Relaxed structures from a DFT study of one He atom in hydrogenated amorphous silicon carbide (SiC:H) with 42% H (modelled as Si40C44H60)

They can include metastable forms, forms that only their symmetry keeps from distorting, and reference structures, such as a clean host or a free molecule. Many lattices were held, and may come from another functional. Learned potentials proposed many of the starting structures, and made any amorphous part.

A cell of the film with one added He (44 C, 60 H, 1 He and 40 Si atoms), relaxed in r2SCAN+rVV10:
145
Lattice="11.2553 -0.079 0.1815 -0.0796 11.4437 -0.0946 0.1815 -0.0948 11.2771" pbc="T T T"
Si 0.4 6.78 0.034
C 0.791 2.994 0.055
H 6.09 7.759 0.1
C 2.007 5.898 0.348
C 6.623 2.825 0.382
C 1.692 0.091 0.609
H 9.585 5.567 0.575
H 1.781 8.85 0.681
H 3.259 3.569 0.882
Si 7.899 1.585 1.007
Si 1.914 4.183 0.99
H 2.694 6.471 0.979
H 4.342 10.003 1.007
C 9.372 2.809 1.091
H 4.458 1.682 1.215
H 6.386 3.499 1.22
Si 8.844 7.989 1.162
Si 11.016 11.253 1.204
H 7.615 5.794 1.349
He 5.012 5.835 1.439
C 10.707 7.65 1.549
Si 11.009 2.044 1.569
C 8.039 9.683 1.624
H 8.99 3.669 1.657
H -0.024 8.625 1.707
H 6.976 9.428 1.757
C 7.856 6.63 2.018
C 4.194 1.406 2.238
Si 2.376 0.736 2.261
H 6.907 7.013 2.401
H 10.692 6.973 2.416
H 5.403 10.36 2.528
C 7.405 0.955 2.775
C 0.874 1.858 2.829
H 3.998 4.17 2.785
C 1.48 4.633 2.786
H 0.43 4.981 2.763
H 8.407 6.226 2.877
Si 5.547 0.337 3.048
C 10.439 10.802 2.987
Si 8.499 10.889 3.035
H 2.082 5.506 3.06
Si 4.291 2.876 3.432
H 8.56 3.414 3.538
H 9.668 8.153 3.824
H 2.121 10.071 3.784
C 2.023 11.161 3.766
Si 1.44 3.177 3.924
Si 0.371 0.509 4.007
Si 7.544 2.415 3.954
Si 10.152 9.46 4.338
C 5.865 3.118 4.358
H 6.066 5.89 4.353
H 6.977 8.206 4.633
C 2.994 2.454 4.711
C 5.031 0.322 4.878
C 8.639 10.401 4.873
Si 3.155 0.578 5.128
H 9.794 4.693 5.11
H 3.292 5.43 5.134
H 5.216 10.78 5.169
Si 5.731 4.759 5.258
H 0.876 8.578 5.37
Si 5.86 1.793 5.725
C 7.808 1.858 5.728
Si 7.615 9.076 5.663
Si 0.094 3.088 5.752
H 10.22 6.645 5.8
C 11.199 9.009 5.835
C 10.967 1.079 5.93
C 3.946 4.976 5.893
Si 9.103 0.491 6.1
C 9.887 4.164 6.066
H 0.222 9.99 6.209
Si 3.238 3.286 6.336
H 4.414 8.316 6.54
Si 8.275 3.454 6.647
H 6.233 10.963 6.65
H 4.005 5.698 6.712
C 6.814 4.748 6.798
H 10.158 4.923 6.807
Si 10.207 7.705 6.838
C 6.565 9.954 6.838
C 2.571 0.259 6.947
H 2.507 8.987 6.917
C 1.471 3.079 7.103
C 8.407 8.102 7.136
C 4.785 2.366 7.177
Si 1.028 1.224 7.278
H 2.789 7.133 7.499
Si 5.244 8.997 7.568
Si 7.301 6.495 7.731
H 0.177 6.099 7.848
C 8.773 0.045 7.897
Si 2.632 10.096 7.879
H 8.656 2.942 7.988
H 1.25 3.617 8.035
Si 3.977 0.874 8.066
Si 5.782 3.695 8.095
Si 7.875 9.849 8.121
H 7.925 0.69 8.192
H 2.364 5.731 8.416
C 10.971 6.956 8.401
H 10.479 9.781 8.437
C 4.397 10.488 8.41
H 9.587 0.339 8.548
C 2.719 6.77 8.532
C 5.922 7.527 8.631
H 8.393 4.48 8.734
H 6.758 2.916 8.896
C 0.499 0.856 9.067
C 8.2 5.502 9.053
H 3.021 2.674 9.181
C 4.815 4.703 9.349
Si 4.46 6.539 9.297
Si 1.197 7.696 9.252
H 10.842 1.356 9.441
C 1.594 9.556 9.377
H 3.844 4.227 9.51
Si 11.261 10.451 9.509
C 3.307 1.708 9.621
H 10.156 3.069 9.585
Si 9.678 6.351 9.691
C 7.168 9.952 9.928
H 7.567 5.425 9.951
Si 5.358 10.591 10.017
H 9.285 8.609 10.086
Si 7.007 8.115 10.171
H 4.115 1.949 10.317
H 5.35 4.533 10.295
H 5.57 0.566 10.495
Si 1.709 1.371 10.501
C 8.811 7.742 10.541
H 2.638 5.767 10.636
H 4.355 6.923 10.714
H 7.296 3.329 10.886
Si 10.586 3.522 10.936
C 10.495 5.355 11.037
H 4.468 8.614 11.12
Si 2.437 9.858 11.076
C 10.27 10.353 11.075
H 5.871 2.36 11.243
C 4.29 9.69 11.235
H 10.422 9.29 11.291
Si 8.381 10.658 11.294

A cell of the film with one added He (44 C, 60 H, 1 He and 40 Si atoms), relaxed in r2SCAN+rVV10:
145
Lattice="11.2553 -0.079 0.1815 -0.0796 11.4437 -0.0946 0.1815 -0.0948 11.2771" pbc="T T T"
Si 0.396 6.781 0.04
C 0.792 2.994 0.054
H 6.09 7.764 0.106
C 2.006 5.898 0.348
C 6.628 2.821 0.372
C 1.694 0.092 0.608
H 9.583 5.564 0.577
H 1.763 8.852 0.683
H 3.261 3.569 0.874
Si 7.902 1.585 1.007
Si 1.917 4.182 0.986
H 2.702 6.467 0.973
H 4.335 9.973 1.01
C 9.374 2.81 1.091
H 4.461 1.683 1.21
H 6.395 3.508 1.2
Si 8.834 7.986 1.164
Si 11.017 11.254 1.206
H 7.607 5.79 1.326
Si 11.011 2.044 1.569
C 10.695 7.642 1.556
C 8.038 9.683 1.628
H 8.992 3.67 1.657
H 6.974 9.433 1.762
H 11.215 8.537 1.905
C 7.825 6.628 2.002
C 4.197 1.412 2.234
Si 2.379 0.739 2.26
H 6.862 7.009 2.354
H 10.676 6.959 2.419
H 5.403 10.367 2.519
C 7.409 0.957 2.775
C 0.877 1.857 2.828
H 4.031 4.184 2.767
C 1.492 4.633 2.783
H 0.445 4.99 2.764
H 8.35 6.226 2.877
Si 5.55 0.341 3.043
C 10.441 10.801 2.99
Si 8.5 10.89 3.038
H 2.104 5.499 3.055
Si 4.303 2.884 3.425
H 8.572 3.412 3.538
H 9.667 8.155 3.828
H 2.128 10.073 3.784
C 2.028 11.164 3.765
Si 1.448 3.177 3.921
Si 0.374 0.509 4.008
Si 7.553 2.416 3.954
Si 10.149 9.461 4.343
C 5.875 3.119 4.357
H 6.085 5.889 4.354
H 6.977 8.208 4.643
C 3.005 2.46 4.704
C 5.037 0.323 4.874
C 8.637 10.405 4.876
Si 3.162 0.581 5.124
H 9.806 4.698 5.107
H 3.328 5.405 5.097
H 5.223 10.78 5.162
Si 5.748 4.759 5.258
H 0.875 8.598 5.391
He 1.287 6.2 5.568
Si 5.867 1.793 5.723
C 7.815 1.862 5.73
Si 0.101 3.088 5.749
Si 7.611 9.083 5.671
H 10.165 6.657 5.809
C 11.189 9.015 5.846
C 10.972 1.08 5.931
C 3.963 4.974 5.881
Si 9.106 0.494 6.103
C 9.898 4.168 6.062
H 0.195 9.999 6.222
Si 3.248 3.288 6.332
H 4.412 8.316 6.548
Si 8.287 3.459 6.647
H 4.001 5.715 6.685
H 6.219 10.967 6.656
C 6.825 4.749 6.8
H 10.17 4.926 6.805
Si 10.193 7.713 6.848
C 6.558 9.96 6.843
C 2.576 0.261 6.945
H 2.505 8.988 6.918
C 1.479 3.081 7.099
C 4.791 2.364 7.174
C 8.398 8.117 7.154
Si 1.033 1.226 7.277
H 2.805 7.144 7.518
Si 5.241 8.998 7.576
Si 7.299 6.499 7.739
H 0.171 6.098 7.849
C 8.771 0.05 7.9
Si 2.63 10.097 7.88
H 8.672 2.947 7.987
H 1.258 3.62 8.03
Si 3.98 0.875 8.066
Si 5.79 3.692 8.09
Si 7.868 9.857 8.127
H 7.925 0.699 8.192
H 2.368 5.735 8.416
C 10.967 6.956 8.403
H 10.472 9.783 8.441
C 4.393 10.489 8.418
C 2.723 6.772 8.546
H 9.585 0.343 8.553
C 5.919 7.528 8.64
H 8.388 4.482 8.74
H 6.767 2.911 8.888
C 0.501 0.857 9.066
C 8.196 5.504 9.061
H 3.016 2.674 9.176
C 4.82 4.695 9.343
Si 4.464 6.531 9.31
Si 1.193 7.696 9.256
H 10.846 1.36 9.438
C 1.59 9.556 9.376
H 3.847 4.219 9.499
Si 11.258 10.453 9.51
C 3.308 1.711 9.619
H 10.157 3.07 9.585
Si 9.677 6.352 9.695
C 7.164 9.957 9.934
H 7.565 5.427 9.96
Si 5.35 10.585 10.028
H 9.284 8.612 10.088
Si 7.005 8.119 10.175
H 4.115 1.958 10.313
H 5.351 4.521 10.292
H 5.55 0.557 10.521
Si 1.711 1.372 10.5
C 8.809 7.745 10.543
H 2.628 5.768 10.631
H 4.377 6.89 10.736
H 7.301 3.31 10.865
Si 10.586 3.521 10.936
C 10.494 5.355 11.039
H 4.453 8.595 11.11
Si 2.43 9.855 11.077
C 10.27 10.353 11.079
H 5.875 2.35 11.241
C 4.282 9.671 11.236
H 10.422 9.29 11.293
Si 8.381 10.659 11.299

A cell of the film with one added He (44 C, 60 H, 1 He and 40 Si atoms), relaxed in r2SCAN+rVV10:
145
Lattice="11.2553 -0.079 0.1815 -0.0796 11.4437 -0.0946 0.1815 -0.0948 11.2771" pbc="T T T"
Si 0.39 6.784 0.038
C 0.799 2.997 0.058
H 6.071 7.769 0.079
C 2.003 5.906 0.347
C 6.624 2.823 0.379
C 1.692 0.092 0.607
H 9.58 5.565 0.57
H 1.774 8.852 0.682
H 3.287 3.582 0.835
Si 7.897 1.581 1.004
Si 1.94 4.184 0.977
H 2.696 6.479 0.973
H 4.343 9.99 1.002
C 9.373 2.804 1.083
H 4.462 1.674 1.21
H 6.395 3.508 1.21
Si 8.819 7.989 1.159
Si 11.016 11.255 1.202
C 10.684 7.655 1.545
Si 11.012 2.047 1.569
H 8.983 3.661 1.645
H 7.809 5.695 1.561
C 8.034 9.688 1.619
H 6.97 9.443 1.754
H 11.194 8.565 1.867
C 7.765 6.691 2.022
H 6.715 6.996 2.022
C 4.197 1.401 2.234
Si 2.377 0.737 2.259
H 10.691 7 2.426
H 5.4 10.354 2.526
C 7.405 0.949 2.773
C 0.875 1.862 2.829
H 4.055 4.166 2.751
C 1.567 4.635 2.786
H 0.563 5.084 2.772
Si 5.547 0.33 3.045
C 10.441 10.803 2.985
Si 8.5 10.887 3.033
H 2.253 5.445 3.053
H 8.065 6.587 3.069
He 9.794 5.199 3.169
Si 4.306 2.873 3.424
H 8.573 3.386 3.542
H 9.678 8.152 3.827
H 2.12 10.072 3.779
C 2.023 11.163 3.762
Si 1.451 3.182 3.919
Si 0.372 0.512 4.006
Si 7.549 2.404 3.958
Si 10.156 9.46 4.338
C 5.873 3.109 4.361
H 6.074 5.881 4.355
H 6.976 8.206 4.628
C 3.002 2.455 4.704
C 5.033 0.315 4.875
C 8.641 10.398 4.871
Si 3.158 0.576 5.123
H 3.298 5.428 5.14
H 9.801 4.734 5.204
H 5.215 10.772 5.164
Si 5.737 4.75 5.259
H 0.877 8.575 5.37
Si 5.864 1.783 5.726
C 7.811 1.849 5.732
Si 7.616 9.072 5.66
Si 0.101 3.091 5.753
H 10.225 6.636 5.802
C 11.201 9.006 5.836
C 10.971 1.08 5.928
C 3.953 4.972 5.895
Si 9.108 0.486 6.099
C 9.894 4.156 6.125
H 0.224 9.985 6.213
Si 3.245 3.281 6.333
H 4.412 8.315 6.532
H 6.233 10.958 6.646
Si 8.273 3.437 6.666
H 4.015 5.691 6.717
C 6.816 4.737 6.803
Si 10.208 7.699 6.836
C 6.565 9.949 6.834
C 2.572 0.255 6.943
H 10.16 4.874 6.908
H 2.504 8.982 6.917
C 1.481 3.075 7.099
C 8.406 8.096 7.133
C 4.787 2.357 7.174
Si 1.032 1.223 7.276
H 2.791 7.138 7.508
Si 5.242 8.992 7.562
Si 7.299 6.487 7.73
C 8.777 0.038 7.894
H 0.18 6.1 7.853
Si 2.63 10.092 7.877
H 8.627 2.914 8.009
H 1.26 3.618 8.028
Si 3.978 0.869 8.063
Si 5.777 3.688 8.096
Si 7.875 9.845 8.117
H 7.928 0.683 8.188
H 2.362 5.735 8.419
C 10.969 6.956 8.403
H 10.48 9.78 8.435
C 4.396 10.482 8.406
H 9.589 0.331 8.548
C 2.717 6.772 8.54
C 5.918 7.522 8.624
H 8.388 4.473 8.741
H 6.745 2.912 8.907
C 0.5 0.857 9.066
C 8.197 5.497 9.056
H 3.02 2.667 9.174
C 4.802 4.695 9.341
Si 4.46 6.533 9.3
Si 1.192 7.698 9.255
H 10.843 1.357 9.437
C 1.593 9.557 9.376
H 3.824 4.229 9.486
Si 11.26 10.452 9.507
C 3.308 1.703 9.617
H 10.171 3.072 9.578
Si 9.675 6.348 9.691
C 7.167 9.952 9.922
H 7.565 5.423 9.956
Si 5.356 10.587 10.013
H 9.28 8.606 10.089
Si 7.001 8.116 10.159
H 4.117 1.948 10.311
H 5.323 4.515 10.294
H 5.564 0.562 10.495
Si 1.711 1.371 10.5
C 8.801 7.738 10.539
H 2.625 5.785 10.63
H 4.371 6.902 10.724
H 7.294 3.315 10.872
Si 10.592 3.521 10.933
C 10.494 5.354 11.036
H 4.46 8.607 11.109
Si 2.434 9.858 11.076
C 10.268 10.354 11.073
C 4.287 9.684 11.23
H 5.868 2.356 11.251
H 10.417 9.292 11.29
Si 8.379 10.659 11.29

A cell of the film with one added He (44 C, 60 H, 1 He and 40 Si atoms), relaxed in r2SCAN+rVV10:
145
Lattice="11.2553 -0.079 0.1815 -0.0796 11.4437 -0.0946 0.1815 -0.0948 11.2771" pbc="T T T"
Si 0.42 6.762 0.044
C 0.812 2.975 0.057
H 6.118 7.745 0.111
C 6.648 2.801 0.374
C 2.029 5.878 0.35
C 1.716 0.074 0.612
H 9.602 5.547 0.578
H 1.795 8.834 0.687
H 3.28 3.548 0.883
Si 7.923 1.565 1.01
Si 1.936 4.163 0.991
H 2.726 6.446 0.973
H 4.363 9.969 1.01
C 9.394 2.791 1.094
H 4.48 1.667 1.214
H 6.415 3.488 1.202
Si 8.861 7.966 1.165
Si 11.039 11.235 1.208
H 7.543 5.822 1.288
Si 11.031 2.026 1.572
C 10.722 7.628 1.559
C 8.059 9.662 1.629
H 9.011 3.651 1.66
H -0.012 8.604 1.719
H 6.995 9.41 1.762
C 7.858 6.599 1.997
C 4.217 1.396 2.239
Si 2.399 0.722 2.264
H 10.706 6.95 2.426
H 6.948 6.997 2.455
H 5.423 10.35 2.521
C 7.429 0.938 2.778
C 0.895 1.841 2.832
H 4.048 4.17 2.774
C 1.503 4.615 2.787
H 0.453 4.961 2.763
H 8.431 6.111 2.796
He 4.242 7.636 2.873
Si 5.569 0.324 3.047
C 10.461 10.783 2.991
Si 8.52 10.87 3.039
H 2.105 5.488 3.06
Si 4.32 2.869 3.43
H 8.589 3.394 3.543
H 9.684 8.135 3.83
H 2.147 10.057 3.788
C 2.047 11.147 3.768
Si 1.464 3.161 3.926
Si 0.394 0.491 4.011
Si 7.571 2.398 3.958
Si 10.173 9.441 4.342
C 5.892 3.102 4.362
H 6.098 5.873 4.36
H 6.999 8.188 4.638
C 3.021 2.444 4.708
C 5.056 0.306 4.878
C 8.66 10.383 4.877
Si 3.181 0.564 5.128
H 9.82 4.677 5.115
H 3.32 5.418 5.14
H 5.241 10.764 5.168
Si 5.758 4.742 5.263
H 0.897 8.558 5.37
Si 5.885 1.775 5.726
C 7.832 1.841 5.732
Si 7.637 9.057 5.668
Si 0.118 3.07 5.755
H 10.243 6.626 5.807
C 11.222 8.99 5.838
C 10.991 1.061 5.934
C 3.973 4.961 5.898
Si 9.126 0.473 6.104
C 9.912 4.146 6.07
H 0.247 9.971 6.21
Si 3.264 3.271 6.338
H 4.437 8.29 6.551
Si 8.3 3.436 6.652
H 4.033 5.681 6.719
H 6.25 10.94 6.654
C 6.84 4.729 6.804
H 10.183 4.903 6.813
Si 10.231 7.687 6.844
C 6.585 9.932 6.842
C 2.596 0.242 6.948
H 2.528 8.968 6.921
C 1.496 3.061 7.105
C 8.43 8.084 7.143
C 4.809 2.346 7.177
Si 1.052 1.206 7.28
H 2.828 7.122 7.522
Si 5.266 8.975 7.577
Si 7.325 6.476 7.738
C 8.794 0.026 7.901
H 0.204 6.081 7.853
Si 2.654 10.078 7.882
H 8.683 2.923 7.991
H 1.276 3.599 8.037
Si 4.001 0.856 8.068
Si 5.808 3.673 8.096
Si 7.896 9.831 8.125
H 7.946 0.671 8.195
H 2.393 5.718 8.428
C 10.997 6.937 8.406
H 10.5 9.763 8.441
C 4.419 10.469 8.416
H 9.608 0.32 8.552
C 2.749 6.754 8.553
C 5.946 7.506 8.643
H 8.421 4.462 8.737
H 6.784 2.892 8.894
C 0.521 0.838 9.069
C 8.226 5.483 9.058
H 3.041 2.654 9.181
Si 4.49 6.512 9.316
Si 1.22 7.679 9.262
H 10.866 1.339 9.442
C 4.84 4.675 9.351
C 1.616 9.539 9.38
H 3.864 4.204 9.502
Si 11.283 10.434 9.512
C 3.33 1.689 9.623
H 10.177 3.052 9.589
Si 9.704 6.333 9.695
C 7.19 9.935 9.933
H 7.594 5.402 9.956
Si 5.377 10.568 10.024
H 9.309 8.592 10.087
Si 7.032 8.098 10.178
H 4.137 1.934 10.318
H 5.366 4.497 10.3
H 5.582 0.541 10.512
Si 1.732 1.353 10.503
C 8.835 7.725 10.543
H 2.65 5.744 10.633
H 4.403 6.874 10.742
H 7.321 3.29 10.867
Si 10.607 3.503 10.94
C 10.517 5.337 11.043
H 4.483 8.584 11.12
Si 2.457 9.839 11.081
C 10.293 10.334 11.08
H 5.895 2.329 11.244
C 4.309 9.66 11.238
H 10.445 9.271 11.296
Si 8.404 10.639 11.3

A cell of the film with one added He (44 C, 60 H, 1 He and 40 Si atoms), relaxed in r2SCAN+rVV10:
145
Lattice="11.2553 -0.079 0.1815 -0.0796 11.4437 -0.0946 0.1815 -0.0948 11.2771" pbc="T T T"
C 0.785 2.987 0.048
Si 0.392 6.773 0.037
H 6.097 7.764 0.092
C 6.62 2.813 0.363
C 2.002 5.893 0.351
C 1.688 0.086 0.603
H 9.57 5.557 0.558
H 1.768 8.848 0.682
H 3.251 3.56 0.875
Si 7.893 1.576 0.997
Si 1.908 4.175 0.985
H 2.691 6.46 0.986
H 4.341 9.969 1
C 9.366 2.802 1.081
H 7.397 5.919 1.136
Si 8.83 7.977 1.137
H 4.45 1.679 1.206
H 6.393 3.503 1.191
Si 11.011 11.247 1.198
C 10.687 7.638 1.547
Si 11.003 2.037 1.562
H 8.98 3.662 1.644
C 8.027 9.669 1.616
H 6.963 9.419 1.75
C 7.823 6.575 1.906
H 11.206 8.534 1.893
C 4.187 1.406 2.229
Si 2.37 0.733 2.255
H 10.664 6.959 2.413
H 6.986 6.955 2.502
H 5.393 10.36 2.511
H 8.436 5.954 2.569
C 7.399 0.95 2.765
C 0.866 1.851 2.823
H 4.012 4.177 2.769
C 1.474 4.624 2.781
H 0.423 4.969 2.757
Si 5.54 0.334 3.037
C 10.433 10.793 2.979
Si 8.491 10.881 3.026
H 2.073 5.498 3.056
Si 4.287 2.876 3.422
H 8.554 3.411 3.53
H 9.661 8.148 3.823
H 2.118 10.065 3.773
C 2.018 11.155 3.757
Si 7.538 2.411 3.945
Si 1.434 3.169 3.92
Si 0.366 0.501 4
H 6.005 5.888 4.347
Si 10.145 9.456 4.334
C 5.858 3.112 4.353
H 6.945 8.231 4.616
C 2.99 2.449 4.702
He 8.319 6.202 4.713
C 5.027 0.314 4.868
C 8.63 10.398 4.864
Si 3.152 0.57 5.119
H 9.815 4.671 5.106
H 3.274 5.422 5.148
H 5.215 10.771 5.157
Si 5.709 4.751 5.256
H 0.874 8.59 5.364
Si 5.855 1.783 5.716
C 7.804 1.853 5.718
Si 7.604 9.076 5.653
Si 0.093 3.075 5.751
H 10.281 6.637 5.81
C 11.196 9.017 5.831
C 10.964 1.068 5.924
C 3.93 4.962 5.901
Si 9.099 0.486 6.09
C 9.89 4.151 6.066
H 0.215 10.002 6.2
Si 3.23 3.272 6.334
H 4.41 8.306 6.536
Si 8.27 3.448 6.637
H 6.224 10.957 6.65
H 3.994 5.679 6.725
C 6.806 4.741 6.788
H 10.161 4.912 6.805
Si 10.217 7.704 6.834
C 6.559 9.947 6.834
C 2.568 0.247 6.94
H 2.5 8.973 6.917
C 1.467 3.063 7.101
C 8.406 8.09 7.116
C 4.781 2.352 7.169
Si 1.024 1.21 7.273
H 2.798 7.13 7.517
Si 5.239 8.987 7.564
Si 7.297 6.487 7.72
H 0.184 6.102 7.838
C 8.77 0.039 7.886
Si 2.627 10.085 7.875
H 8.646 2.934 7.978
H 1.247 3.602 8.033
Si 3.973 0.863 8.06
Si 5.778 3.683 8.084
Si 7.873 9.845 8.111
H 7.923 0.684 8.184
H 2.366 5.728 8.43
C 10.976 6.955 8.398
H 10.474 9.773 8.433
C 4.391 10.477 8.406
H 9.586 0.331 8.536
C 2.723 6.766 8.549
C 5.92 7.518 8.627
H 8.397 4.474 8.719
H 6.757 2.906 8.882
C 8.203 5.496 9.039
C 0.494 0.846 9.062
H 3.016 2.663 9.172
C 4.812 4.686 9.34
Si 4.466 6.524 9.306
Si 1.195 7.691 9.258
H 10.838 1.349 9.433
C 1.589 9.551 9.375
H 3.834 4.218 9.49
Si 11.256 10.443 9.506
C 3.303 1.698 9.614
H 10.151 3.061 9.576
Si 9.681 6.346 9.678
H 7.57 5.415 9.937
C 7.165 9.949 9.917
Si 5.351 10.578 10.013
H 9.289 8.608 10.052
Si 7.009 8.113 10.157
H 4.111 1.941 10.309
H 5.338 4.505 10.289
H 5.556 0.551 10.502
Si 1.704 1.364 10.495
C 8.815 7.745 10.515
H 2.634 5.768 10.639
H 4.384 6.884 10.732
H 7.291 3.3 10.854
Si 10.58 3.514 10.927
C 10.49 5.349 11.028
H 4.452 8.592 11.1
Si 2.431 9.852 11.074
C 10.264 10.344 11.073
H 5.864 2.344 11.237
C 4.284 9.669 11.226
H 10.416 9.282 11.288
Si 8.375 10.649 11.288

A cell of the film with one added He (44 C, 60 H, 1 He and 40 Si atoms), relaxed in r2SCAN+rVV10:
145
Lattice="11.3069 0.6532 0.2007 0.643 11.8084 0.0345 0.1989 0.0314 11.1319" pbc="T T T"
C 3.983 2.856 0.404
Si 8.936 5.261 0.35
H 11.125 6.178 0.536
H 3.05 10.389 0.481
H 3.584 1.862 0.613
C 10.324 12.183 0.555
H 1.623 6.106 0.69
Si 9.089 2.151 0.803
C 7.167 2.276 0.777
Si 5.683 5.442 0.944
H 5.398 6.909 0.938
Si 1.455 8.522 0.886
C 10.853 9.277 1.06
Si 6.56 0.583 1.238
C 10.325 6.096 1.282
H 1.543 4.387 1.438
He 0.892 1.78 1.589
C 7.438 5.131 1.619
H 5.54 10.266 1.657
H 5.214 0.715 1.815
Si 3.958 4.052 1.825
C 8.184 8.25 1.856
Si 10.07 7.829 2.041
Si 10.071 10.942 2.006
H 10.71 5.447 2.076
H 3.037 1.036 2.188
Si 7.497 3.354 2.295
C 2.199 4.514 2.302
C 9.292 2.824 2.533
C 8.223 11.421 2.539
H 10.075 3.578 2.624
C 2.149 8.516 2.613
H 2.102 5.525 2.697
Si 7.554 6.652 2.683
C 5.621 9.979 2.715
H 2.794 7.649 2.806
H 5.027 9.067 2.791
H 2.753 9.417 2.779
Si 7.495 9.737 3.011
H 1.858 3.815 3.074
C 3.442 1.089 3.201
H 9.396 2.099 3.341
H 0.45 6.223 3.276
Si 4.614 2.603 3.456
H 5.327 5.876 3.487
C 6.526 2.496 3.597
H 5.399 7.622 3.639
H 8.67 6.435 3.652
C 5.994 6.716 3.726
C 11.001 7.62 3.779
Si 0.728 8.553 3.806
C 10.906 10.689 3.76
H 2.58 1.293 3.861
Si 4.842 11.29 3.851
H 11.517 11.579 4.006
Si 7.089 0.748 4.066
H 8.056 4.899 4.56
H 3.793 10.566 4.638
H 3.282 5.596 4.793
C 8.04 9.651 4.912
H 0.923 4.236 4.968
C 6.143 11.928 4.995
H 9.285 1.323 5.171
C 4.497 3.195 5.217
H 1.305 8.693 5.173
Si 9.643 10.691 5.219
Si 6.394 3.354 5.254
C 8.458 0.628 5.359
C 7.462 4.852 5.488
Si 6.593 6.5 5.47
Si 10.395 7.179 5.607
H 1.469 2.745 5.696
Si 3.247 4.447 5.75
C 1.468 3.835 5.834
Si 8.281 8.031 5.841
Si 6.715 10.512 6.045
Si 4.878 1.525 6.073
H 9.47 3.34 6.127
H 2.602 0.739 6.303
H 11.475 7.898 6.331
H 5.631 9.511 6.296
H 5.475 6.579 6.445
C 6.533 2.145 6.641
Si 8.806 4.524 6.752
C 3.383 0.981 7.037
H 10.928 9.511 7.012
C 10.213 10.335 6.999
H 0.771 11.729 7.016
Si 7.774 0.855 7.109
H 3.613 5.04 7.058
C 10.165 5.813 7.067
H 11.096 2.518 7.288
Si 0.415 4.171 7.373
H 2.647 7.995 7.473
H 2.984 1.768 7.687
C 8.35 8.146 7.714
C 7.426 11.152 7.694
H 4.175 11.89 7.668
H 5.449 4.278 7.831
Si 11.05 11.661 8.015
Si 6.412 3.175 8.076
Si 8.744 9.861 8.135
C 11.097 3.159 8.172
H 7.375 7.918 8.159
H 11.497 8.425 8.237
H 6.527 6.264 8.327
C 8.057 4.008 8.385
H 3.186 10.602 8.493
H 0.545 2.069 8.642
Si 9.655 7.012 8.553
C 2.756 7.904 8.566
C 9.005 1.003 8.687
H 2.475 4.295 8.731
C 1.51 4.814 8.819
H 3.815 7.671 8.756
H 4.606 2.16 9.048
Si 9.451 2.918 9.059
C 11.213 7.893 9.159
Si 6.487 11.922 9.23
C 5.671 1.975 9.259
Si 7.295 5.475 9.314
Si 1.617 6.62 9.341
Si 2.368 9.636 9.25
C 11.873 10.787 9.425
H 5.147 11.291 9.351
H 1.021 4.367 9.705
H 5.02 4.9 9.886
C 9.136 9.777 9.975
C 8.623 6.536 10.134
Si 10.863 9.369 10.236
H 0.881 0.766 10.269
Si 9.188 11.644 10.317
C 5.979 4.736 10.399
H 3.613 3.284 10.68
H 6.717 8.546 10.696
Si 0.92 11.259 10.661
Si 5.931 2.882 10.834
C 9.803 3.571 10.815
C 7.376 11.573 10.805
H 10.899 3.679 10.886
Si 8.169 8.333 10.967
H 7.189 10.519 11.007
C 2.124 6.93 11.141
C 2.34 10.06 11.12
H 3.23 6.921 11.153
